Relaxed crystal structures

Na3TeF7 (Cm), relaxed in r2SCAN+rVV10:
{"group": "Cm", "cell": {"a": 7.584, "b": 7.811, "c": 6.181, "beta": 123.18}, "sites": [["Na", "2a", 0, 0, 0], ["Na", "4b", 0.0171, 0.2639, 0.5614], ["Te", "2a", 0.4618, 0, 0.0304], ["F", "2a", 0.0925, 0, 0.7129], ["F", "2a", 0.352, 0, 0.3071], ["F", "2a", 0.6666, 0, 0.9215], ["F", "4b", 0.1619, 0.3304, 0.2993], ["F", "4b", 0.3857, 0.2364, 0.8187]]}

NaAlF4 (Cmcm), relaxed in r2SCAN+rVV10:
{"group": "Cmcm", "cell": {"a": 3.616, "b": 14.811, "c": 5.227}, "sites": [["Na", "4c", 0, 0.3053, 0.25], ["Al", "4c", 0, 0.0857, 0.25], ["F", "4a", 0, 0, 0], ["F", "4c", 0, 0.5815, 0.25], ["F", "8f", 0, 0.1709, 0.0119]]}

Na5Al3F14 (P4/mnc), relaxed in r2SCAN+rVV10:
{"group": "P4/mnc", "cell": {"a": 6.909, "c": 10.315}, "sites": [["Na", "2b", 0, 0, 0.5], ["Na", "8g", 0.2821, 0.7821, 0.25], ["Al", "2a", 0, 0, 0], ["Al", "4c", 0, 0.5, 0], ["F", "4e", 0, 0, 0.1738], ["F", "8h", 0.0775, 0.2478, 0], ["F", "16i", 0.1807, 0.5437, 0.1212]]}

NaTiF5 (P21/m), relaxed in r2SCAN+rVV10:
{"group": "P2_1/m", "cell": {"a": 5.432, "b": 3.867, "c": 9.048, "beta": 97.97}, "sites": [["Na", "2e", 0.2284, 0.25, 0.9021], ["Ti", "2e", 0.3153, 0.25, 0.2823], ["F", "2e", 0.0418, 0.25, 0.1204], ["F", "2e", 0.5149, 0.25, 0.1199], ["F", "2e", 0.0995, 0.25, 0.4093], ["F", "2e", 0.5943, 0.25, 0.4082], ["F", "2e", 0.688, 0.25, 0.7393]]}

NaAl2F7 (Pmmn), relaxed in r2SCAN+rVV10:
{"group": "Pmmn", "origin": 2, "cell": {"a": 3.596, "b": 5.336, "c": 12.208}, "sites": [["Na", "2a", 0.25, 0.25, 0.9337], ["Al", "2a", 0.25, 0.25, 0.1985], ["Al", "2b", 0.25, 0.75, 0.3911], ["F", "4e", 0.25, 0.0129, 0.0962], ["F", "2b", 0.25, 0.75, 0.7992], ["F", "4e", 0.25, 0.0123, 0.3043], ["F", "2a", 0.25, 0.25, 0.6197], ["F", "2b", 0.25, 0.75, 0.5276]]}

Na2Al3F11 (Cmcm), relaxed in r2SCAN+rVV10:
{"group": "Cmcm", "cell": {"a": 3.601, "b": 39.294, "c": 5.288}, "sites": [["Na", "4c", 0, 0.1148, 0.25], ["Na", "4c", 0, 0.4267, 0.25], ["Al", "4c", 0, 0.0321, 0.25], ["Al", "4c", 0, 0.3443, 0.25], ["Al", "4c", 0, 0.7161, 0.25], ["F", "4a", 0, 0, 0], ["F", "4c", 0, 0.5304, 0.25], ["F", "8f", 0, 0.0642, 0.0138], ["F", "8f", 0, 0.3761, 0.0117], ["F", "4c", 0, 0.8436, 0.25], ["F", "8f", 0, 0.3113, 0.0117], ["F", "4c", 0, 0.213, 0.25], ["F", "4c", 0, 0.7586, 0.25]]}

NaTiF5 (P21/c), relaxed in r2SCAN+rVV10:
{"group": "P2_1/c", "cell": {"a": 9.58, "b": 5.404, "c": 7.46, "beta": 110.96}, "sites": [["Na", "4e", 0.1341, 0.2452, 0.4124], ["Ti", "4e", 0.283, 0.7337, 0.2719], ["F", "4e", 0.091, 0.5733, 0.2025], ["F", "4e", 0.169, 0.0179, 0.1692], ["F", "4e", 0.2686, 0.6306, 0.0144], ["F", "4e", 0.3479, 0.0494, 0.9008], ["F", "4e", 0.4561, 0.6241, 0.8087]]}

NaTiF5 (P-1), relaxed in r2SCAN+rVV10:
{"group": "P-1", "cell": {"a": 6.391, "b": 7.651, "c": 5.335, "alpha": 68.61, "beta": 124.34, "gamma": 90.25}, "sites": [["Na", "2i", 0.5246, 0.2514, -0.002], ["Ti", "1a", 0, 0, 0], ["Ti", "1c", 0, 0.5, 0], ["F", "2i", 0.9616, 0.2424, 0.0281], ["F", "2i", 0.3216, 1.0081, 0.0818], ["F", "2i", 0.3082, 0.4587, 0.0501], ["F", "2i", 0.1631, 0.8669, 0.4525], ["F", "2i", 0.1901, 0.4011, 0.4579]]}

NaMgF3 (Cmcm), relaxed in r2SCAN+rVV10:
{"group": "Cmcm", "cell": {"a": 2.975, "b": 9.891, "c": 7.3}, "sites": [["Na", "4c", 0, 0.2556, 0.25], ["Mg", "4a", 0, 0, 0], ["F", "4c", 0, 0.9281, 0.25], ["F", "8f", 0, 0.628, 0.442]]}

Na8Li15F23 (P-1), relaxed in r2SCAN+rVV10:
{"group": "P-1", "cell": {"a": 6.207, "b": 6.203, "c": 11.998, "alpha": 95.57, "beta": 87.53, "gamma": 89.84}, "sites": [["Li", "1a", 0, 0, 0], ["Li", "2i", 0.195, 0.4053, -0.0007], ["Li", "2i", 0.3938, 0.7996, -0.0025], ["F", "1e", 0.5, 0.5, 0], ["F", "2i", 0.7012, 0.8953, -0.0005], ["F", "2i", 0.903, 0.2999, -0.0006], ["F", "2i", -0.0099, 0.0307, 0.1715], ["F", "2i", 0.1875, 0.4425, 0.1777], ["F", "2i", 0.3849, 0.8324, 0.1643], ["F", "2i", 0.5857, 0.2262, 0.1711], ["F", "2i", 0.7798, 0.6313, 0.1742], ["Li", "2i", 0.4857, 0.5305, 0.1612], ["Li", "2i", 0.6863, 0.925, 0.1604], ["Li", "2i", 0.8829, 0.3312, 0.1994], ["Li", "2i", 0.0825, 0.7357, 0.1597], ["Li", "2i", 0.2895, 0.1337, 0.1619], ["Na", "2i", 0.1267, 0.1061, 0.4026], ["Na", "2i", 0.6305, 0.1075, 0.4022], ["Na", "2i", 0.138, 0.5972, 0.3753], ["Na", "2i", 0.6355, 0.6061, 0.4022], ["F", "2i", 0.3772, 0.3588, 0.4071], ["F", "2i", 0.8817, 0.3487, 0.3615], ["F", "2i", 0.3786, 0.8535, 0.4084], ["F", "2i", 0.8872, 0.8515, 0.4065]]}

Na2Li5F7 (P-1), relaxed in r2SCAN+rVV10:
{"group": "P-1", "cell": {"a": 6.219, "b": 6.216, "c": 14.074, "alpha": 97.13, "beta": 95.58, "gamma": 89.88}, "sites": [["Li", "2i", 0.865, 0.9756, 0.0731], ["Li", "2i", 0.0617, 0.3697, 0.0731], ["Li", "2i", 0.2654, 0.7705, 0.0715], ["Li", "2i", 0.4712, 0.1715, 0.0735], ["Li", "2i", 0.6667, 0.5651, 0.0731], ["F", "2i", 0.3654, 0.4686, 0.0722], ["F", "2i", 0.5674, 0.8692, 0.0717], ["F", "2i", 0.7662, 0.2699, 0.0704], ["F", "2i", 0.9637, 0.6698, 0.0717], ["F", "2i", 0.166, 0.0729, 0.0722], ["F", "2i", 0.9036, 0.0103, 0.2191], ["F", "2i", 0.1005, 0.4214, 0.2236], ["F", "2i", 0.2958, 0.8102, 0.2131], ["F", "2i", 0.4983, 0.2054, 0.2198], ["F", "2i", 0.6931, 0.6112, 0.221], ["Li", "2i", 0.3951, 0.5079, 0.2101], ["Li", "2i", 0.5966, 0.9045, 0.2095], ["Li", "2i", 0.8027, 0.3128, 0.243], ["Li", "2i", 0.9918, 0.7142, 0.2084], ["Li", "2i", 0.2005, 0.111, 0.2107], ["Na", "2i", 0.1004, 0.1006, 0.4166], ["Na", "2i", 0.6032, 0.1024, 0.4158], ["Na", "2i", 0.1043, 0.591, 0.3945], ["Na", "2i", 0.6087, 0.6012, 0.4161], ["F", "2i", 0.3518, 0.354, 0.4203], ["F", "2i", 0.8448, 0.3417, 0.3824], ["F", "2i", 0.3536, 0.8488, 0.4218], ["F", "2i", 0.8614, 0.8467, 0.4197]]}

Na8Li25F33 (P-1), relaxed in r2SCAN+rVV10:
{"group": "P-1", "cell": {"a": 6.23, "b": 6.228, "c": 15.876, "alpha": 94.04, "beta": 88.24, "gamma": 89.92}, "sites": [["F", "1a", 0, 0, 0], ["F", "2i", 0.2006, 0.4009, 0], ["F", "2i", 0.3996, 0.8007, 0.0004], ["Li", "1e", 0.5, 0.5, 0], ["Li", "2i", 0.7004, 0.8986, 0], ["Li", "2i", 0.901, 0.2996, 0.0001], ["Li", "2i", 0.9894, 0.0287, 0.1272], ["Li", "2i", 0.1848, 0.4226, 0.1271], ["Li", "2i", 0.3897, 0.8231, 0.1256], ["Li", "2i", 0.596, 0.2233, 0.1274], ["Li", "2i", 0.7904, 0.6164, 0.1272], ["F", "2i", 0.4891, 0.5206, 0.1263], ["F", "2i", 0.692, 0.9212, 0.126], ["F", "2i", 0.8908, 0.3226, 0.1255], ["F", "2i", 0.0878, 0.723, 0.126], ["F", "2i", 0.2908, 0.1257, 0.1263], ["F", "2i", 0.986, 0.045, 0.2555], ["F", "2i", 0.1809, 0.4553, 0.2589], ["F", "2i", 0.3796, 0.8455, 0.2494], ["F", "2i", 0.5803, 0.2392, 0.2559], ["F", "2i", 0.7735, 0.6452, 0.257], ["Li", "2i", 0.4785, 0.5434, 0.2473], ["Li", "2i", 0.6813, 0.9395, 0.2468], ["Li", "2i", 0.8781, 0.3446, 0.276], ["Li", "2i", 0.0768, 0.7502, 0.2463], ["Li", "2i", 0.2854, 0.1467, 0.2477], ["Na", "2i", 0.1249, 0.1102, 0.4265], ["Na", "2i", 0.6273, 0.1129, 0.4261], ["Na", "2i", 0.1343, 0.6043, 0.4106], ["Na", "2i", 0.6326, 0.6121, 0.4262], ["F", "2i", 0.3752, 0.3635, 0.4302], ["F", "2i", 0.8791, 0.3569, 0.3991], ["F", "2i", 0.3764, 0.8586, 0.4315], ["F", "2i", 0.8842, 0.857, 0.4297]]}

Na8Li25F33 (I4/mmm), relaxed in r2SCAN+rVV10:
{"group": "I4/mmm", "cell": {"a": 2.99, "c": 133.641}, "sites": [["Li", "2a", 0, 0, 0], ["F", "2b", 0, 0, 0.5], ["F", "4e", 0, 0, 0.0143], ["Li", "4e", 0, 0, 0.4857], ["Li", "4e", 0, 0, 0.0287], ["F", "4e", 0, 0, 0.4713], ["F", "4e", 0, 0, 0.043], ["Li", "4e", 0, 0, 0.457], ["Li", "4e", 0, 0, 0.0574], ["F", "4e", 0, 0, 0.4426], ["F", "4e", 0, 0, 0.0717], ["Li", "4e", 0, 0, 0.4283], ["Li", "4e", 0, 0, 0.0861], ["F", "4e", 0, 0, 0.4139], ["F", "4e", 0, 0, 0.1004], ["Li", "4e", 0, 0, 0.3996], ["Li", "4e", 0, 0, 0.1148], ["F", "4e", 0, 0, 0.3852], ["F", "4e", 0, 0, 0.1291], ["Li", "4e", 0, 0, 0.3709], ["Li", "4e", 0, 0, 0.1434], ["F", "4e", 0, 0, 0.3566], ["F", "4e", 0, 0, 0.1578], ["Li", "4e", 0, 0, 0.3422], ["Li", "4e", 0, 0, 0.1722], ["F", "4e", 0, 0, 0.328], ["F", "4e", 0, 0, 0.1881], ["Na", "4e", 0, 0, 0.3115], ["Na", "4e", 0, 0, 0.2059], ["F", "4e", 0, 0, 0.294], ["F", "4e", 0, 0, 0.2236], ["Na", "4e", 0, 0, 0.2764], ["Na", "4e", 0, 0, 0.2412], ["F", "4e", 0, 0, 0.2588]]}

Na8Li25F33 (P-3m1), relaxed in r2SCAN+rVV10:
{"group": "P-3m1", "cell": {"a": 2.909, "c": 79.295}, "sites": [["Li", "1a", 0, 0, 0], ["F", "2d", "1/3", "2/3", 0.0143], ["Li", "2d", "2/3", "1/3", 0.0285], ["F", "2c", 0, 0, 0.0428], ["Na", "2d", "1/3", "2/3", 0.0607], ["F", "2d", "2/3", "1/3", 0.0787], ["Li", "2c", 0, 0, 0.0929], ["F", "2d", "1/3", "2/3", 0.1072], ["Li", "2d", "2/3", "1/3", 0.1214], ["F", "2c", 0, 0, 0.1357], ["Li", "2d", "1/3", "2/3", 0.15], ["F", "2d", "2/3", "1/3", 0.1642], ["Na", "2c", 0, 0, 0.1822], ["F", "2d", "1/3", "2/3", 0.2001], ["Li", "2d", "2/3", "1/3", 0.2144], ["F", "2c", 0, 0, 0.2286], ["Li", "2d", "1/3", "2/3", 0.2429], ["F", "2d", "2/3", "1/3", 0.2571], ["Li", "2c", 0, 0, 0.2714], ["F", "2d", "1/3", "2/3", 0.2856], ["Na", "2d", "2/3", "1/3", 0.3036], ["F", "2c", 0, 0, 0.3216], ["Li", "2d", "1/3", "2/3", 0.3358], ["F", "2d", "2/3", "1/3", 0.35], ["Li", "2c", 0, 0, 0.3643], ["F", "2d", "1/3", "2/3", 0.3786], ["Li", "2d", "2/3", "1/3", 0.3928], ["F", "2c", 0, 0, 0.4071], ["Na", "2d", "1/3", "2/3", 0.425], ["F", "2d", "2/3", "1/3", 0.443], ["Li", "2c", 0, 0, 0.4572], ["F", "2d", "1/3", "2/3", 0.4715], ["Li", "2d", "2/3", "1/3", 0.4857], ["F", "1b", 0, 0, 0.5]]}
